Relaxed structures from a DFT study of P on C's site next to P on Si's site in SiC (P63mc)

They can include metastable forms and reference structures, such as a clean host or a free molecule. Learned potentials proposed many of the starting structures, and made any amorphous part.

A periodic cell (C79P2Si79), relaxed in r2SCAN:
160
Lattice="-6.1557 10.662 0 7.6947 -2.6655 -10.0772 -12.3115 -5.331 0" pbc="T T T"
Si -3.083 -5.325 -10.076
Si 7.655 -2.674 -10.076
Si -1.551 -2.634 -10.073
Si 1.55 -2.63 -10.074
Si -6.168 0.007 -10.074
Si 1.538 2.656 -10.076
Si -3.09 5.337 -10.071
Si -0.012 5.312 -10.073
Si 3.046 5.302 -10.074
Si -0.003 -5.143 -10.006
Si -3.043 0.035 -10.039
Si -7.86 2.576 -10.007
Si -1.539 2.621 -10.039
P -4.065 2.348 -9.839
C -6.156 -5.332 -8.193
C -3.079 -5.327 -8.191
C -7.69 -2.66 -8.192
C -4.617 -2.665 -8.191
C -1.535 -2.663 -8.182
C 1.54 -2.657 -8.185
C 4.609 -2.669 -8.19
C -9.245 -0.004 -8.186
C -6.153 0.007 -8.192
C -3.066 -0.037 -8.157
C 0.002 0.001 -8.185
C 3.081 0.004 -8.191
C -10.787 2.662 -8.188
C -1.497 2.676 -8.155
C 1.548 2.662 -8.187
C -3.081 5.327 -8.186
C -0.003 5.332 -8.184
C -7.734 2.653 -8.149
C -4.612 2.665 -8.136
C -6.162 5.368 -8.147
Si -4.617 -6.222 -7.567
Si -6.153 -3.552 -7.569
Si -3.078 -3.548 -7.557
Si -7.698 -0.882 -7.565
Si -4.61 -0.893 -7.551
Si 1.539 -0.884 -7.561
Si 4.615 -0.891 -7.567
Si -6.172 1.776 -7.555
Si -3.039 1.756 -7.59
Si 3.083 1.781 -7.564
Si -7.704 4.449 -7.551
Si 1.531 4.435 -7.552
Si -4.622 4.458 -7.55
Si -3.084 7.109 -7.555
Si -0.01 7.106 -7.555
Si -0.002 -3.528 -7.529
Si -1.535 -0.897 -7.541
Si -9.264 1.765 -7.532
Si 0.016 1.778 -7.542
Si -1.531 4.439 -7.546
C -7.696 -6.221 -5.674
C -9.232 -3.551 -5.67
C -6.154 -3.552 -5.675
C -3.079 -3.553 -5.661
C -10.776 -0.891 -5.657
C -7.697 -0.874 -5.676
C -4.621 -0.886 -5.659
C 1.532 -0.892 -5.671
C -12.316 1.777 -5.66
C -6.153 1.781 -5.667
C -3.065 1.771 -5.663
C -10.763 4.437 -5.679
C -7.695 4.443 -5.661
C -4.616 4.442 -5.661
C -1.54 4.444 -5.653
C -3.083 7.108 -5.661
C -1.535 -0.892 -5.649
C -9.244 1.774 -5.649
C 0.007 1.772 -5.649
C -6.158 7.114 -5.645
Si -6.141 -5.338 -5.078
Si -7.692 -2.648 -5.071
Si 3.066 -0.006 -5.069
Si -10.77 -2.667 -5.034
Si -4.617 -2.662 -5.043
Si -1.542 -2.665 -5.026
Si -12.313 0 -5.032
Si -9.238 0 -5.034
Si -6.155 0.005 -5.042
Si -3.075 0.004 -5.037
Si 0 -0.003 -5.032
Si -10.777 2.666 -5.034
Si -7.693 2.665 -5.041
Si -4.602 2.66 -5.045
Si -1.538 2.661 -5.036
Si -9.232 5.331 -5.039
Si -6.156 5.331 -5.034
Si -3.077 5.331 -5.035
Si -4.619 7.998 -5.034
Si -1.543 7.997 -5.043
C -9.255 -5.343 -3.187
C -4.62 -2.667 -3.151
C -7.693 -2.639 -3.189
C -6.155 0.005 -3.153
C -13.854 2.669 -3.151
C -7.689 2.663 -3.159
C -4.612 2.666 -3.153
C -12.294 5.322 -3.202
C -9.235 5.329 -3.15
C -10.769 -2.666 -3.141
C -12.309 0.003 -3.144
C -9.233 0.003 -3.148
C -3.08 -0.005 -3.146
C -0.003 -0.005 -3.144
C -10.774 2.67 -3.148
C -1.535 2.665 -3.145
C -6.157 5.328 -3.149
C -3.077 5.334 -3.146
C -7.7 7.991 -3.141
C -4.622 7.994 -3.147
Si -7.697 -4.44 -2.707
Si -10.779 -4.446 -2.521
Si -12.31 -1.775 -2.514
Si -9.233 -1.77 -2.52
Si -6.154 -1.767 -2.525
Si -3.081 -1.781 -2.516
Si -13.848 0.891 -2.518
Si -10.77 0.895 -2.506
Si -7.693 0.892 -2.519
Si -4.614 0.892 -2.52
Si -1.543 0.887 -2.518
Si -15.399 3.55 -2.523
Si -9.224 3.549 -2.52
Si -12.313 3.56 -2.534
Si -6.152 3.551 -2.52
Si -3.074 3.555 -2.52
Si -10.776 6.217 -2.534
Si -7.696 6.213 -2.505
Si -4.619 6.215 -2.517
Si -6.163 8.88 -2.514
C -10.822 -4.445 -0.622
C -12.311 -1.772 -0.622
C -9.253 -1.738 -0.623
C -6.141 -1.728 -0.623
C -13.843 0.901 -0.624
C -10.767 0.906 -0.616
C -7.691 0.892 -0.623
C -4.61 0.904 -0.625
C -1.559 0.887 -0.623
C -15.429 3.519 -0.622
C -12.304 3.521 -0.637
C -9.196 3.535 -0.641
C -6.146 3.55 -0.625
C -3.07 3.562 -0.625
P -13.718 6.145 -0.558
C -10.734 6.231 -0.635
C -7.689 6.205 -0.614
C -4.62 6.204 -0.623
C -9.243 8.874 -0.621
C -6.173 8.877 -0.621
Si -15.384 0.005 -0.002
Si -12.301 0.013 0
Si -3.089 -0.005 0
Si -7.681 2.663 -0.001
Si -4.607 2.676 -0.002
Si -1.539 2.668 -0.003
